Relaxed surfaces of YNi4B (P6/mmm)

Miller indices refer to the conventional cell with roughly a = 4.9 Å, c = 6.8 Å. A slab's termination, or an adsorbate's site, needn't be the most stable one. Unless it was free, the lattice is the bulk crystal's, which may come from another functional.

A (0001) slab (4 B, 16 Ni and 4 Y atoms), relaxed in PBEsol with the first 9 atoms held:
24
Lattice="4.9105 0 0 -2.4553 4.2527 0 0 0 27.0579" pbc="T T F"
Y 0 0 11.089
B 2.455 1.418 11.089
B 0 2.835 11.089
Ni 2.455 0 12.529
Ni -1.228 2.126 12.529
Ni 1.228 2.126 12.529
Y 0 0 14.529
Ni 2.455 1.418 14.529
Ni 0 2.835 14.529
Y 0 0 7.657
Ni 2.455 1.418 7.681
Ni 0 2.835 7.681
Ni 2.455 0 9.646
Ni -1.228 2.126 9.646
Ni 1.228 2.126 9.646
Ni 2.455 0 16.508
Ni -1.228 2.126 16.508
Ni 1.228 2.126 16.508
B 2.455 1.418 17.966
B 0 2.835 17.966
Y 0 0 18.059
Ni 2.455 0 19.353
Ni -1.228 2.126 19.353
Ni 1.228 2.126 19.353

A (10-10) slab (6 B, 24 Ni and 6 Y atoms), relaxed in PBEsol with the first 12 atoms held:
36
Lattice="4.9105 0 0 0 6.8785 0 0 0 26.6404" pbc="T T F"
Ni 0 0 11.903
B 0 3.439 11.903
Ni 1.228 1.999 12.611
Ni 3.683 1.999 12.611
Ni 1.228 4.879 12.611
Ni 3.683 4.879 12.611
Ni 2.455 0 13.32
B 2.455 3.439 13.32
Y 0 0 14.738
Ni 2.455 1.999 14.738
Y 0 3.439 14.738
Ni 2.455 4.879 14.738
B 2.455 3.439 7.793
Ni 2.455 0 8.008
Ni 1.242 2.069 8.365
Ni 3.668 2.069 8.365
Ni 1.242 4.809 8.365
Ni 3.668 4.809 8.365
Ni 0 0 8.801
B 0 3.439 9.059
Y 2.455 0 10.523
Ni 0 1.973 10.477
Y 2.455 3.439 10.496
Ni 0 4.906 10.477
Ni 2.455 0 16.121
B 2.455 3.439 16.174
Ni 1.235 2.016 16.885
Ni 3.676 2.016 16.885
Ni 1.235 4.863 16.885
Ni 3.676 4.863 16.885
Ni 0 0 17.576
B 0 3.439 17.708
Y 2.455 0 18.75
Ni 0 1.964 18.967
Y 2.455 3.439 19.035
Ni 0 4.915 18.967

A (10-11) slab (12 B, 48 Ni and 12 Y atoms), relaxed in PBEsol:
72
Lattice="8.4515 0 0 -2.8532 9.3975 0 0 0 26.1515" pbc="T T F"
Y 2.686 0.811 7.708
Ni 5.556 4.223 8.434
Ni 4.084 8.963 8.44
Ni 3.334 3.401 8.501
Ni 1.795 8.419 8.497
Ni -1.952 8.391 8.746
Ni 0.204 1.344 8.751
B 1.393 2.943 8.785
Ni -0.431 3.711 8.781
Ni -1.167 6.068 8.778
B -0.073 7.72 8.782
Y 4.105 6.363 9.403
Y 5.604 1.71 9.538
B 1.374 0.416 10.062
Ni 1.815 4.4 10.103
B -0.03 5.125 10.064
Ni 1.093 6.749 10.1
Ni 2.554 2.04 10.234
Ni 0.397 9.117 10.232
Ni 6.52 4.547 10.534
Ni 5.093 9.242 10.544
Ni 2.771 8.499 10.647
Ni 4.175 3.87 10.66
Y -0.033 2.569 11.264
Y -1.486 7.233 11.251
Ni 2.757 5.969 11.793
Ni 4.152 1.26 11.911
Ni 1.82 0.546 12.021
Ni 0.436 5.27 12.016
Ni 6.504 0.694 12.327
Ni 5.8 3.048 12.329
Ni 5.078 5.389 12.328
Ni 4.355 7.732 12.325
B 6.983 4.687 12.476
B 5.531 9.376 12.491
Y 2.745 3.429 13.083
Y 1.318 8.068 13.068
B 6.984 2.122 13.661
B 5.532 6.811 13.676
Ni 0.413 1.406 13.824
Ni -0.292 3.765 13.826
Ni -1.014 6.109 13.824
Ni -1.736 8.449 13.823
Ni 5.097 1.554 14.131
Ni 3.628 6.228 14.136
Ni 2.765 0.84 14.241
Ni 1.307 5.529 14.358
Y 5.55 4.264 14.9
Y 4.097 8.929 14.887
Ni 1.293 2.999 15.505
Ni -0.111 7.628 15.492
Ni 7.422 2.256 15.607
Ni 5.995 6.95 15.618
Ni 4.362 0.06 15.917
Ni 3.666 2.381 15.919
Ni 2.249 7.098 16.048
B 5.543 1.684 16.089
Ni 2.97 4.748 16.051
B 4.093 6.373 16.087
Y 1.313 0.39 16.614
Y -0.042 5.134 16.749
Ni 6.713 0.756 17.401
Ni 6.016 3.106 17.405
B 4.137 3.778 17.369
Ni 5.231 5.43 17.374
Ni 4.494 7.786 17.371
B 2.67 8.555 17.366
Ni -0.02 2.535 17.711
Ni 2.269 3.079 17.654
Ni -1.492 7.274 17.717
Ni 0.729 8.097 17.65
Y 4.231 1.289 18.444

A (11-22) slab (12 B, 48 Ni and 12 Y atoms), relaxed in PBEsol:
72
Lattice="8.4515 0 0 0 8.5053 0 0 0 26.9651" pbc="T T F"
Ni 0.343 0 7.821
Y 1.308 4.253 8.37
B 1.41 1.493 8.451
Ni 3.283 2.203 8.459
Ni 3.283 6.303 8.459
B 1.41 7.012 8.451
Y 5.56 0 8.552
Ni 5.508 2.95 8.627
Ni 5.508 5.555 8.627
Ni 7.952 2.11 8.674
Ni 7.952 6.396 8.674
Ni 2.55 0 9.195
Ni 7.266 4.253 9.651
Ni 1.854 2.14 10.326
Ni 1.854 6.365 10.326
Y 8.425 0 10.46
Ni 4.215 1.392 10.456
B 8.432 2.837 10.455
B 8.432 5.669 10.455
Ni 4.215 7.114 10.456
Y 4.107 4.253 10.57
Ni 6.534 2.129 10.651
Ni 6.534 6.376 10.651
Ni 1.137 4.253 11.293
Ni 5.806 0 11.65
Ni 0.397 2.131 12.299
Ni 0.397 6.374 12.299
Y 2.758 0 12.454
B 6.965 1.423 12.482
Ni 2.717 2.828 12.537
Y 6.978 4.253 12.479
Ni 2.717 5.677 12.537
B 6.965 7.083 12.482
Ni 5.075 2.119 12.653
Ni 5.075 6.386 12.653
Ni 8.134 0 13.307
Ni 4.381 4.253 13.659
Ni 7.44 2.134 14.312
Ni 7.44 6.372 14.312
Ni 1.346 1.425 14.428
Ni 1.346 7.081 14.428
Y 5.537 0 14.486
B 5.55 2.83 14.483
Y 1.306 4.253 14.511
B 5.55 5.675 14.483
Ni 3.667 2.122 14.666
Ni 3.667 6.384 14.666
Ni 6.709 4.253 15.315
Ni 2.926 0 15.672
Ni 5.981 2.124 16.314
Ni 5.981 6.382 16.314
Y 8.408 0 16.395
B 4.083 1.416 16.51
Ni 8.3 2.861 16.509
Y 4.09 4.253 16.505
Ni 8.3 5.644 16.509
B 4.083 7.089 16.51
Ni 2.21 2.112 16.639
Ni 2.21 6.393 16.639
Ni 5.25 0 17.314
Ni 1.514 4.253 17.77
Ni 7.007 1.302 18.338
Ni 4.564 2.143 18.291
Ni 4.564 6.362 18.291
Ni 7.007 7.203 18.338
Y 6.955 4.253 18.413
Ni 0.781 2.05 18.506
B 2.654 2.759 18.514
B 2.654 5.746 18.514
Ni 0.781 6.455 18.506
Y 2.756 0 18.595
Ni 3.721 4.253 19.144
